Relaxed structures from a DFT study of an O vacancy holding one H in amorphous InGaZnO4 of low density (4.75 g/cm³)

They can include metastable forms and reference structures, such as a clean host or a free molecule. Learned potentials proposed many of the starting structures, and made any amorphous part.

A periodic cell (Ga24HIn24O95Zn24, charge -1), relaxed in HSE06:
168
Lattice="13.9776 0 0 0 13.9776 0 0 0 13.9776" pbc="T T T"
O 2.17 1.345 0.164
O 12.842 3.025 0.239
In 0.497 4.45 0.175
O 13.131 10.256 0.184
O 10.533 12.711 0.226
Zn 4.013 0.571 0.268
O 13.26 0.349 0.362
O 2.265 5.767 0.463
O 10.75 5.083 0.815
Ga 8.964 5.519 0.932
O 8.691 7.282 0.918
O 7.348 11.796 0.92
Ga 10.385 7.978 1.081
O 9.923 9.75 1.063
O 6.363 9.261 1.239
In 11.479 11.03 1.159
In 5.375 7.543 1.321
Ga 12.914 1.738 1.602
Zn 10.594 3.354 1.635
Ga 2.043 7.032 1.745
O 3.416 8.283 1.73
In 0.802 12.109 1.666
O 0.285 7.659 1.857
Ga 6.096 10.97 1.915
O 4.28 11.392 1.9
O 4.627 0.724 1.996
O 5.784 3.622 2.01
Zn 1.907 1.316 2.212
O 0.238 4.74 2.201
O 1.412 10.229 2.208
O 12.821 12.329 2.266
O 2.881 2.992 2.519
Ga 3.195 10.005 2.486
O 2.034 13.437 2.52
O 8.718 4.709 2.647
O 11.23 7.249 2.604
O 11.56 2.229 2.794
Ga 4.644 2.394 2.8
O 0.201 1.896 2.853
Zn 3.871 13.109 2.948
In 13.006 6.216 3.036
O 5.576 6.404 3.064
O 12.022 9.933 3.136
Zn 6.83 4.711 3.222
Ga 1.725 4.198 3.252
O 2.36 6.053 3.292
Zn 0.054 9.271 3.28
H 9.037 9.86 3.622
O 6.263 10.845 3.797
Ga 12.586 11.551 3.908
Ga 4.024 6.021 4.088
In 9.951 5.105 4.276
In 11.192 8.445 4.343
O 3.493 9.924 4.282
O 12.032 4.904 4.396
O 5.139 2.17 4.52
In 13.045 2.653 4.52
Ga 7.805 10.219 4.511
O 13.265 7.708 4.631
O 0.06 10.826 4.696
O 11.259 12.426 4.745
O 0.822 3.813 4.791
O 4.206 13.057 4.825
O 3.593 4.479 4.956
Zn 6.31 7.138 5.01
O 9.932 6.957 5.133
O 6.66 5.153 5.151
In 4.766 11.176 5.312
O 4.446 7.127 5.451
O 7.312 8.685 5.532
Zn 4.936 0.618 5.648
Zn 5.218 3.711 5.618
O 9.153 3.762 5.618
Zn 3.322 8.577 5.621
O 8.256 11.636 5.66
Zn 11.812 13.901 5.662
O 13.285 0.994 5.839
Zn 10.126 11.404 5.868
Zn 2.018 4.505 6.072
O 10.476 9.478 6.059
O 6.813 0.517 6.207
O 11.903 3.126 6.386
Zn 0.468 10.451 6.438
Zn 12.287 4.985 6.458
In 8.937 8.04 6.596
O 1.661 8.666 6.579
Zn 10.03 2.467 6.69
In 13.941 7.52 6.654
Ga 7.347 12.82 6.714
In 7.684 4.477 6.896
O 0.241 5.513 6.973
O 5.849 11.808 7.032
O 10.676 0.656 7.145
O 4.069 9.76 7.084
O 5.89 3.528 7.487
O 13.129 9.196 7.516
O 4.465 1.323 7.637
O 8.395 6.243 7.619
O 10.628 11.767 7.706
In 12.605 1.691 7.816
O 2.593 4.439 7.9
In 6.779 1.477 8.042
O 1.419 11.061 7.974
O 11.619 5.854 8.082
Ga 2.557 9.518 8.146
O 8.497 2.821 8.19
Zn 3.984 3.202 8.218
In 11.219 9.801 8.176
Ga 9.925 13.347 8.333
O 8.117 13.504 8.254
Zn 4.916 11.005 8.37
Ga 0.876 4.522 8.509
O 9.877 8.235 8.512
O 0.285 2.77 8.619
Ga 9.929 6.371 8.656
O 13.424 0.127 9.017
O 11.267 2.828 9.203
O 2.654 13.641 9.34
Ga 4.117 0.766 9.374
O 1.565 8.644 9.429
Zn 0.05 9.887 9.38
Ga 2.15 11.912 9.497
O 3.567 10.733 9.592
In 1.129 1.165 9.687
Ga 9.52 3.279 9.684
O 12.276 10.557 9.783
O 5.891 0.83 9.892
In 12.04 4.638 9.884
O 0.026 5.33 9.9
O 3.127 2.249 9.974
O 9.824 5.105 9.974
O 10.571 13.486 10.012
In 12.49 12.609 10.127
O 0.711 11.581 10.546
O 8.908 2.449 11.19
Zn 1.993 8.165 11.203
Zn 9.68 0.544 11.366
Zn 0.943 5.54 11.564
O 2.696 6.478 11.635
O 1.167 1.021 11.706
In 6.38 0.761 11.926
O 11.714 4.28 11.922
O 11.419 1.049 12.217
In 2.849 2.371 12.183
O 12.701 12.488 12.172
O 8.148 13.789 12.339
O 4.378 0.722 12.425
O 1.408 3.864 12.43
O 0.831 9.046 12.41
In 0.234 11.05 12.523
O 4.165 3.908 12.808
Ga 11.554 2.743 12.891
Ga 8.5 3.012 12.942
O 6.8 2.366 13.13
Ga 3.482 5.623 13.055
O 13.711 6.132 13.097
Zn 11.719 5.756 13.218
Ga 0.912 0.257 13.324
Ga 11.843 13.619 13.309
O 11.519 7.644 13.643
O 1.301 12.458 13.64
O 7.93 4.648 13.657
In 8.028 9.666 13.726
O 5.12 6.141 13.848
In 13.52 8.186 13.82
O 9.972 2.56 13.916
Zn 8.59 12.763 13.909
In 5.884 4.097 13.964

A periodic cell (Ga24HIn24O95Zn24, charge +1), relaxed in r2SCAN:
168
Lattice="13.9776 0 0 0 13.9776 0 0 0 13.9776" pbc="T T T"
In 5.885 4.118 0.03
O 2.142 1.369 0.21
In 0.608 4.364 0.209
O 13.261 10.241 0.235
O 10.475 12.771 0.188
Zn 3.99 0.596 0.312
O 12.832 3.054 0.276
O 13.233 0.338 0.374
O 2.369 5.693 0.471
O 10.074 9.693 0.758
O 10.779 5.333 0.893
In 11.516 11.106 0.897
Ga 10.625 7.905 0.97
Ga 8.94 5.606 1.066
O 8.827 7.428 1.224
O 7.558 11.637 1.199
In 5.34 7.523 1.325
O 6.301 9.288 1.399
Ga 12.892 1.726 1.627
Zn 10.788 3.54 1.589
O 3.412 8.303 1.633
In 0.773 12.027 1.622
Ga 2.114 6.978 1.72
O 4.184 11.445 1.826
O 0.384 7.639 1.872
In 8.349 9.542 1.896
Ga 5.971 11.084 1.945
O 4.613 0.668 2.039
O 5.755 3.611 2.05
Zn 1.864 1.284 2.249
O 0.307 4.67 2.229
O 12.774 12.216 2.227
O 1.41 10.205 2.32
O 2.865 2.941 2.523
O 11.589 7.568 2.53
Ga 3.21 9.986 2.46
O 1.946 13.392 2.523
O 8.673 4.781 2.718
O 11.551 2.325 2.794
Ga 4.628 2.356 2.826
O 0.149 1.777 2.916
In 13.094 6.175 3.029
Zn 3.768 13.123 3.011
O 5.568 6.413 3.084
Ga 1.803 4.188 3.328
Zn 6.795 4.677 3.273
O 2.383 6.074 3.312
O 11.145 10.259 3.267
Zn 0.346 9.069 3.449
H 10.221 10.534 3.41
O 6.134 10.995 3.824
Ga 12.394 11.599 3.878
Ga 4.034 6.002 4.135
O 3.485 9.842 4.247
O 12.042 4.931 4.393
In 9.943 5.022 4.356
Ga 7.705 10.229 4.406
In 13.033 2.652 4.544
In 11.354 8.406 4.454
O 5.099 2.126 4.551
O 13.38 7.66 4.664
O 13.598 10.499 4.655
O 0.811 3.809 4.818
O 11.203 12.551 4.813
O 3.533 4.429 4.925
O 4.045 13.053 4.886
O 9.96 6.965 5.047
Zn 6.303 7.114 5.031
O 6.593 5.126 5.177
In 4.653 11.171 5.36
O 4.444 7.074 5.531
O 7.283 8.691 5.463
Zn 5.158 3.664 5.644
O 9.074 3.668 5.611
Zn 3.303 8.516 5.612
O 8.248 11.576 5.602
Zn 4.888 0.574 5.68
Zn 11.878 13.94 5.755
O 13.333 1.036 5.934
Zn 10.108 11.438 5.921
O 10.469 9.497 6.039
Zn 1.997 4.464 6.123
O 6.786 0.473 6.167
O 11.843 3.142 6.386
Zn 0.308 10.399 6.394
Zn 12.311 4.976 6.459
In 8.921 8.042 6.524
O 1.594 8.699 6.489
Zn 9.984 2.421 6.7
Ga 7.33 12.777 6.667
In 13.945 7.465 6.809
In 7.636 4.432 6.916
O 0.265 5.457 7.005
O 4.004 9.786 7.027
O 5.837 11.777 7.044
O 10.669 0.665 7.206
O 5.851 3.484 7.496
O 8.431 6.211 7.519
O 13.06 9.167 7.53
O 4.473 1.262 7.648
O 10.627 11.781 7.742
In 12.573 1.731 7.881
O 2.617 4.418 7.929
O 1.309 11.084 7.868
In 6.773 1.413 8.036
O 11.66 5.922 8.044
Ga 2.472 9.556 8.068
O 8.482 2.794 8.217
Zn 3.985 3.152 8.239
In 11.152 9.791 8.212
O 8.086 13.47 8.225
Zn 4.839 11.035 8.361
Ga 9.893 13.357 8.372
O 9.807 8.229 8.479
Ga 0.914 4.524 8.577
Ga 9.929 6.37 8.603
O 0.247 2.808 8.711
O 13.382 0.131 9.057
O 11.268 2.842 9.249
O 1.474 8.61 9.322
O 2.621 13.637 9.322
Ga 4.114 0.726 9.391
Zn 13.949 9.857 9.387
Ga 2.046 11.934 9.396
O 3.44 10.715 9.512
In 1.108 1.163 9.712
Ga 9.512 3.284 9.7
O 12.212 10.519 9.832
O 5.888 0.812 9.926
In 12.062 4.677 9.858
O 9.842 5.119 9.939
O 0.045 5.421 9.911
O 3.13 2.227 9.974
In 12.439 12.592 10.142
O 10.501 13.474 10.072
O 0.628 11.594 10.478
Zn 1.964 8.123 11.081
O 8.9 2.481 11.234
Zn 9.63 0.56 11.417
Zn 0.946 5.53 11.589
O 2.695 6.48 11.611
O 1.178 0.988 11.731
O 11.772 4.312 11.91
In 6.391 0.848 11.956
O 11.414 1.082 12.184
In 2.871 2.363 12.177
O 12.617 12.408 12.221
O 0.862 9.04 12.33
O 1.397 3.824 12.387
O 8.117 13.781 12.428
O 4.386 0.761 12.48
In 0.258 11.044 12.468
O 4.197 3.916 12.786
Ga 11.604 2.765 12.857
Ga 8.543 3.132 12.982
Ga 3.53 5.637 13.004
O 6.862 2.433 13.185
Zn 11.814 5.747 13.19
O 13.806 6.09 13.178
Ga 11.825 13.665 13.279
Ga 0.916 0.258 13.358
O 11.639 7.655 13.472
O 1.302 12.447 13.619
O 7.949 4.768 13.742
O 5.169 6.171 13.802
In 13.656 8.155 13.815
O 10.048 2.736 13.919
Zn 8.503 12.724 13.962

A periodic cell (Ga24HIn24O95Zn24, charge +1), relaxed in HSE06:
168
Lattice="13.9776 0 0 0 13.9776 0 0 0 13.9776" pbc="T T T"
In 5.879 4.121 0.019
O 2.143 1.352 0.211
In 0.583 4.405 0.195
O 13.222 10.213 0.17
O 10.485 12.75 0.161
Zn 3.975 0.571 0.31
O 12.833 3.069 0.255
O 13.223 0.363 0.38
O 2.344 5.732 0.449
O 10.083 9.687 0.801
O 10.759 5.312 0.87
In 11.523 11.094 0.86
Ga 8.937 5.608 1.05
Ga 10.625 7.896 0.98
O 8.828 7.424 1.221
O 7.551 11.623 1.197
In 5.328 7.522 1.319
O 6.304 9.272 1.389
Ga 12.886 1.771 1.617
Zn 10.699 3.517 1.607
Ga 2.103 6.989 1.721
O 3.416 8.303 1.673
In 0.79 12.063 1.653
O 4.195 11.443 1.83
O 0.373 7.649 1.865
In 8.344 9.532 1.901
Ga 5.973 11.062 1.946
O 4.617 0.675 2.033
O 5.767 3.604 2.03
Zn 1.864 1.299 2.25
O 0.305 4.704 2.214
O 12.779 12.161 2.208
O 1.413 10.219 2.268
O 2.875 2.95 2.537
O 11.565 7.526 2.543
Ga 3.204 10 2.466
O 1.953 13.41 2.559
O 8.707 4.754 2.705
O 11.553 2.338 2.796
Ga 4.639 2.359 2.819
O 0.148 1.817 2.898
In 13.089 6.178 3.042
Zn 3.784 13.135 3.02
O 5.575 6.399 3.06
Ga 1.79 4.193 3.309
Zn 6.813 4.667 3.257
O 2.393 6.062 3.294
O 11.172 10.213 3.303
Zn 0.33 9.099 3.412
H 10.248 10.488 3.403
O 6.117 10.96 3.826
Ga 12.402 11.575 3.871
Ga 4.044 6 4.112
O 3.441 9.898 4.26
In 9.936 5.028 4.365
O 12.022 4.963 4.404
Ga 7.699 10.226 4.412
O 5.115 2.139 4.541
In 11.324 8.365 4.46
In 13.055 2.629 4.555
O 13.664 10.54 4.638
O 13.36 7.677 4.661
O 0.808 3.821 4.804
O 11.219 12.522 4.808
O 3.551 4.448 4.934
O 4.065 13.061 4.895
Zn 6.311 7.113 5.026
O 9.92 6.959 5.058
O 6.618 5.127 5.166
In 4.653 11.185 5.365
O 4.447 7.099 5.482
O 7.303 8.686 5.471
Zn 5.175 3.676 5.638
Zn 3.316 8.542 5.605
O 8.249 11.594 5.575
Zn 4.892 0.596 5.684
O 9.098 3.703 5.655
Zn 11.832 13.934 5.763
O 13.317 1.008 5.92
Zn 10.105 11.412 5.908
O 10.472 9.47 6.05
Zn 2.007 4.465 6.109
O 6.782 0.474 6.192
O 11.873 3.124 6.376
Zn 0.34 10.4 6.392
Zn 12.299 4.97 6.47
In 8.918 8.042 6.547
O 1.611 8.696 6.503
Zn 10.005 2.443 6.745
Ga 7.334 12.776 6.668
In 13.963 7.479 6.778
In 7.634 4.448 6.927
O 0.244 5.478 7.007
O 4.016 9.783 7.036
O 5.855 11.758 7.035
O 10.674 0.658 7.227
O 5.856 3.503 7.497
O 8.403 6.227 7.55
O 13.071 9.162 7.522
O 4.476 1.287 7.665
O 10.596 11.755 7.737
In 12.59 1.713 7.871
O 2.595 4.412 7.924
O 1.331 11.081 7.888
In 6.766 1.419 8.043
O 11.615 5.893 8.062
Ga 2.493 9.556 8.082
O 8.462 2.797 8.227
In 11.165 9.786 8.209
O 8.092 13.465 8.222
Zn 3.991 3.18 8.27
Zn 4.894 10.986 8.37
Ga 9.893 13.334 8.38
O 9.814 8.234 8.489
Ga 0.89 4.505 8.556
Ga 9.902 6.374 8.63
O 0.269 2.771 8.678
O 13.379 0.13 9.078
O 11.248 2.86 9.204
O 1.505 8.623 9.34
O 2.625 13.64 9.339
Ga 4.112 0.738 9.396
Zn 13.975 9.876 9.371
Ga 2.078 11.927 9.417
O 3.477 10.722 9.521
In 1.109 1.152 9.722
Ga 9.498 3.286 9.702
O 12.23 10.538 9.805
O 5.887 0.814 9.927
In 12.029 4.675 9.858
O 0.021 5.36 9.907
O 3.131 2.229 9.991
O 9.81 5.118 9.957
O 10.502 13.452 10.078
In 12.441 12.592 10.155
O 0.662 11.581 10.498
Zn 2.008 8.15 11.102
O 8.908 2.478 11.233
Zn 9.62 0.545 11.42
Zn 0.954 5.516 11.566
O 2.699 6.473 11.597
O 1.177 1.004 11.737
O 11.74 4.303 11.899
In 6.378 0.843 11.954
O 11.392 1.085 12.205
In 2.872 2.365 12.186
O 12.657 12.436 12.219
O 1.418 3.834 12.415
O 0.906 9.05 12.364
O 8.091 13.774 12.427
O 4.387 0.763 12.481
In 0.283 11.046 12.481
O 4.192 3.918 12.794
Ga 11.581 2.772 12.867
Ga 8.527 3.136 12.967
Ga 3.519 5.635 12.999
O 6.846 2.448 13.147
O 13.787 6.097 13.143
Zn 11.79 5.746 13.178
Ga 11.834 13.669 13.28
Ga 0.901 0.268 13.359
O 11.633 7.654 13.482
O 1.281 12.46 13.646
O 7.935 4.766 13.739
O 5.154 6.171 13.806
In 13.65 8.149 13.788
O 10.019 2.727 13.917
Zn 8.501 12.712 13.958

A periodic cell (Ga24HIn24O95Zn24, charge +1), relaxed in r2SCAN:
168
Lattice="13.9776 0 0 0 13.9776 0 0 0 13.9776" pbc="T T T"
In 5.876 4.107 0.015
Zn 8.562 12.69 0.021
O 2.131 1.391 0.182
In 0.559 4.415 0.207
O 13.208 10.242 0.197
O 13.226 0.388 0.348
Zn 3.965 0.595 0.306
O 12.776 3.081 0.282
O 10.516 12.696 0.265
O 2.312 5.754 0.486
O 10.7 5.318 0.762
O 10.122 9.668 0.91
Ga 8.886 5.593 1.014
Ga 10.582 7.85 0.97
In 11.585 11.072 1.141
O 8.767 7.412 1.232
O 7.579 11.628 1.242
In 5.322 7.547 1.337
O 6.314 9.292 1.419
Zn 10.864 3.568 1.487
Ga 12.882 1.735 1.624
Ga 2.06 7.048 1.733
O 3.399 8.326 1.682
In 0.824 12.157 1.651
O 4.197 11.473 1.831
O 0.31 7.674 1.867
O 4.658 0.713 2.01
O 5.753 3.641 2.042
In 8.367 9.572 1.958
Ga 5.971 11.077 1.959
O 1.395 10.254 2.149
Zn 1.882 1.341 2.219
O 0.261 4.669 2.238
O 12.844 12.417 2.277
O 2.871 2.988 2.506
Ga 3.166 10.038 2.458
O 2.041 13.475 2.535
O 11.4 7.301 2.558
O 8.621 4.804 2.692
Ga 4.633 2.384 2.821
O 11.558 2.409 2.803
O 0.15 1.76 2.9
Zn 3.852 13.168 3.01
In 13.127 6.209 3.088
O 5.531 6.439 3.107
O 12.04 10.001 3.093
Ga 1.779 4.205 3.315
Zn 6.751 4.72 3.276
O 2.312 6.103 3.316
Zn 0.103 9.297 3.259
O 6.118 10.995 3.844
Ga 12.63 11.598 3.906
H 9.011 7.185 3.994
Ga 3.971 6.046 4.121
In 9.998 4.813 4.23
O 3.438 9.913 4.248
In 11.312 8.463 4.292
Ga 7.677 10.218 4.428
O 12.019 5.024 4.475
O 5.103 2.164 4.551
In 13.072 2.571 4.556
O 9.597 6.947 4.733
O 13.298 7.716 4.672
O 0.087 10.813 4.674
O 0.798 3.797 4.812
O 11.266 12.393 4.771
O 3.518 4.456 4.904
O 4.089 13.098 4.886
Zn 6.23 7.115 5.075
O 6.591 5.146 5.191
In 4.63 11.204 5.375
O 4.373 7.1 5.533
O 7.238 8.679 5.502
O 9.092 3.598 5.576
Zn 5.139 3.705 5.647
Zn 3.26 8.575 5.589
O 8.245 11.535 5.629
Zn 4.934 0.609 5.683
Zn 11.842 13.826 5.737
Zn 10.115 11.332 5.83
O 13.303 0.938 5.906
O 10.447 9.367 5.953
Zn 1.993 4.494 6.107
O 6.832 0.482 6.166
O 11.867 3.097 6.356
Zn 0.433 10.442 6.431
Zn 12.372 4.927 6.473
In 8.868 8.071 6.565
O 1.62 8.671 6.574
Zn 10.002 2.367 6.699
Ga 7.343 12.773 6.67
In 13.916 7.494 6.753
In 7.667 4.403 6.875
O 0.295 5.478 6.988
O 4.015 9.801 7.04
O 5.832 11.806 7.048
O 10.678 0.598 7.182
O 8.554 6.173 7.423
O 5.872 3.497 7.485
O 13.081 9.215 7.506
O 4.516 1.261 7.671
O 10.561 11.698 7.679
In 12.592 1.675 7.848
O 2.637 4.403 7.909
In 6.794 1.401 8.048
O 11.707 5.915 8.028
O 1.365 11.061 7.974
Ga 2.519 9.52 8.128
O 8.506 2.783 8.191
Zn 4.007 3.148 8.238
In 11.197 9.787 8.225
O 8.096 13.45 8.236
Zn 4.869 11.037 8.375
Ga 9.902 13.289 8.356
O 9.836 8.221 8.467
Ga 0.935 4.517 8.554
Ga 9.987 6.353 8.587
O 0.26 2.796 8.659
O 13.421 0.118 9.038
O 11.277 2.81 9.2
Ga 4.149 0.728 9.42
O 1.505 8.617 9.39
Zn 0.025 9.896 9.397
O 2.669 13.626 9.354
Ga 2.124 11.91 9.484
O 3.522 10.694 9.575
In 1.145 1.161 9.677
Ga 9.53 3.258 9.685
In 12.096 4.623 9.833
O 12.254 10.549 9.824
O 5.923 0.803 9.946
O 9.87 5.097 9.909
O 0.062 5.385 9.899
O 3.148 2.234 9.972
O 10.526 13.438 10.046
In 12.492 12.614 10.171
O 0.681 11.604 10.54
Zn 1.988 8.137 11.145
O 8.914 2.45 11.211
Zn 9.632 0.508 11.402
Zn 0.957 5.542 11.577
O 2.708 6.473 11.622
O 1.157 1.037 11.701
O 11.773 4.264 11.876
In 6.394 0.793 11.986
O 11.393 1.023 12.198
In 2.859 2.379 12.18
O 12.682 12.459 12.225
O 1.389 3.848 12.414
O 0.89 9.051 12.381
O 4.376 0.75 12.47
In 0.279 11.056 12.524
O 8.137 13.742 12.453
Ga 11.586 2.721 12.827
O 4.172 3.925 12.81
Ga 8.532 3.102 12.958
Ga 3.504 5.645 13.045
Zn 11.779 5.751 13.11
O 13.765 6.109 13.132
O 6.852 2.41 13.173
Ga 0.891 0.29 13.318
Ga 11.813 13.614 13.323
O 11.585 7.649 13.456
O 1.323 12.502 13.626
O 7.918 4.75 13.684
O 5.145 6.171 13.838
In 13.6 8.176 13.793
O 10.033 2.697 13.895

A periodic cell (Ga24HIn24O95Zn24, charge +1), relaxed in HSE06:
168
Lattice="13.9776 0 0 0 13.9776 0 0 0 13.9776" pbc="T T T"
In 5.878 4.111 0.003
Zn 8.57 12.672 0.018
O 2.15 1.362 0.177
In 0.54 4.443 0.203
O 13.181 10.216 0.161
O 13.231 0.403 0.343
Zn 3.974 0.563 0.302
O 12.776 3.086 0.271
O 10.533 12.678 0.255
O 2.297 5.769 0.474
O 10.703 5.294 0.773
O 10.116 9.676 0.917
Ga 8.898 5.591 1.012
Ga 10.579 7.865 0.954
In 11.595 11.059 1.131
O 8.776 7.407 1.21
O 7.567 11.605 1.229
In 5.301 7.54 1.332
O 6.309 9.268 1.409
Zn 10.834 3.531 1.497
Ga 12.894 1.752 1.615
Ga 2.047 7.045 1.734
O 3.391 8.32 1.707
In 0.847 12.166 1.674
O 0.301 7.67 1.844
O 4.2 11.457 1.834
In 8.359 9.564 1.945
O 4.659 0.717 2.01
O 5.76 3.634 2.021
Ga 5.968 11.05 1.953
Zn 1.905 1.339 2.211
O 0.25 4.697 2.231
O 1.395 10.263 2.165
O 12.862 12.393 2.259
O 2.878 2.995 2.519
O 11.399 7.326 2.543
Ga 3.163 10.035 2.473
O 2.054 13.475 2.554
O 8.636 4.801 2.693
Ga 4.643 2.388 2.813
O 11.585 2.393 2.809
O 0.171 1.774 2.879
Zn 3.867 13.167 3.019
In 13.103 6.221 3.076
O 5.522 6.428 3.091
O 12.031 10.01 3.092
Ga 1.761 4.204 3.302
Zn 6.754 4.721 3.259
O 2.315 6.089 3.305
Zn 0.087 9.31 3.259
O 6.108 10.972 3.838
Ga 12.62 11.607 3.897
H 8.974 7.243 4.006
Ga 3.971 6.039 4.108
In 9.967 4.866 4.256
In 11.309 8.469 4.277
O 3.437 9.935 4.262
Ga 7.672 10.215 4.422
O 5.114 2.174 4.542
O 11.966 5.125 4.491
In 13.122 2.494 4.569
O 13.301 7.738 4.649
O 9.57 6.984 4.722
O 0.063 10.829 4.687
O 0.791 3.79 4.803
O 11.254 12.397 4.752
O 3.524 4.465 4.913
O 4.109 13.094 4.897
Zn 6.225 7.112 5.087
O 6.608 5.146 5.184
In 4.641 11.208 5.38
O 4.367 7.106 5.507
O 7.251 8.677 5.504
Zn 5.149 3.713 5.643
O 9.132 3.664 5.642
Zn 3.271 8.589 5.599
O 8.243 11.55 5.601
Zn 4.934 0.624 5.683
Zn 10.11 11.324 5.815
Zn 11.788 13.82 5.759
O 13.301 0.878 5.912
O 10.45 9.36 5.936
Zn 1.994 4.49 6.097
O 6.823 0.478 6.191
O 11.927 3.073 6.324
Zn 0.447 10.457 6.438
Zn 12.362 4.925 6.458
In 8.873 8.086 6.57
O 1.627 8.684 6.58
In 13.934 7.512 6.713
Ga 7.346 12.768 6.671
Zn 10.043 2.415 6.754
In 7.656 4.424 6.894
O 0.278 5.502 6.985
O 5.852 11.778 7.043
O 4.025 9.794 7.054
O 10.683 0.606 7.21
O 8.521 6.204 7.439
O 5.868 3.52 7.489
O 13.084 9.201 7.503
O 4.52 1.285 7.688
O 10.555 11.687 7.666
In 12.617 1.657 7.84
O 2.612 4.398 7.908
O 11.662 5.876 8.035
O 1.383 11.065 7.989
In 6.785 1.405 8.053
Ga 2.531 9.527 8.14
O 8.475 2.792 8.206
In 11.212 9.792 8.22
O 8.105 13.44 8.229
Zn 4.011 3.176 8.273
Zn 4.916 10.992 8.387
Ga 9.904 13.274 8.363
Ga 0.909 4.504 8.534
O 9.849 8.233 8.456
O 0.282 2.761 8.632
Ga 9.962 6.36 8.595
O 13.418 0.123 9.07
O 11.247 2.839 9.134
Ga 4.149 0.738 9.425
O 1.532 8.628 9.404
Zn 0.045 9.905 9.393
O 2.673 13.63 9.369
Ga 2.147 11.908 9.503
O 3.547 10.704 9.583
In 1.149 1.154 9.692
Ga 9.509 3.269 9.687
In 12.057 4.628 9.827
O 12.268 10.565 9.802
O 5.925 0.802 9.945
O 9.831 5.106 9.918
O 0.035 5.327 9.897
O 3.153 2.235 9.992
O 10.527 13.415 10.052
In 12.491 12.612 10.184
O 0.708 11.588 10.559
O 8.93 2.451 11.214
Zn 2.019 8.151 11.161
Zn 9.629 0.493 11.408
Zn 0.955 5.513 11.563
O 2.7 6.461 11.619
O 1.168 1.041 11.709
O 11.744 4.25 11.861
In 6.395 0.79 11.981
O 11.382 1.016 12.217
In 2.866 2.373 12.194
O 12.711 12.47 12.224
O 1.41 3.847 12.449
O 0.907 9.05 12.402
O 4.392 0.745 12.47
In 0.29 11.049 12.536
O 8.12 13.732 12.452
Ga 11.573 2.718 12.832
O 4.176 3.92 12.813
Ga 8.527 3.106 12.949
Ga 3.493 5.633 13.042
O 6.846 2.425 13.136
Zn 11.759 5.738 13.109
O 13.747 6.103 13.11
Ga 0.894 0.282 13.318
Ga 11.827 13.609 13.327
O 11.58 7.641 13.449
O 1.31 12.495 13.646
O 7.918 4.746 13.691
O 5.131 6.168 13.838
In 13.592 8.164 13.771
O 10.018 2.689 13.892
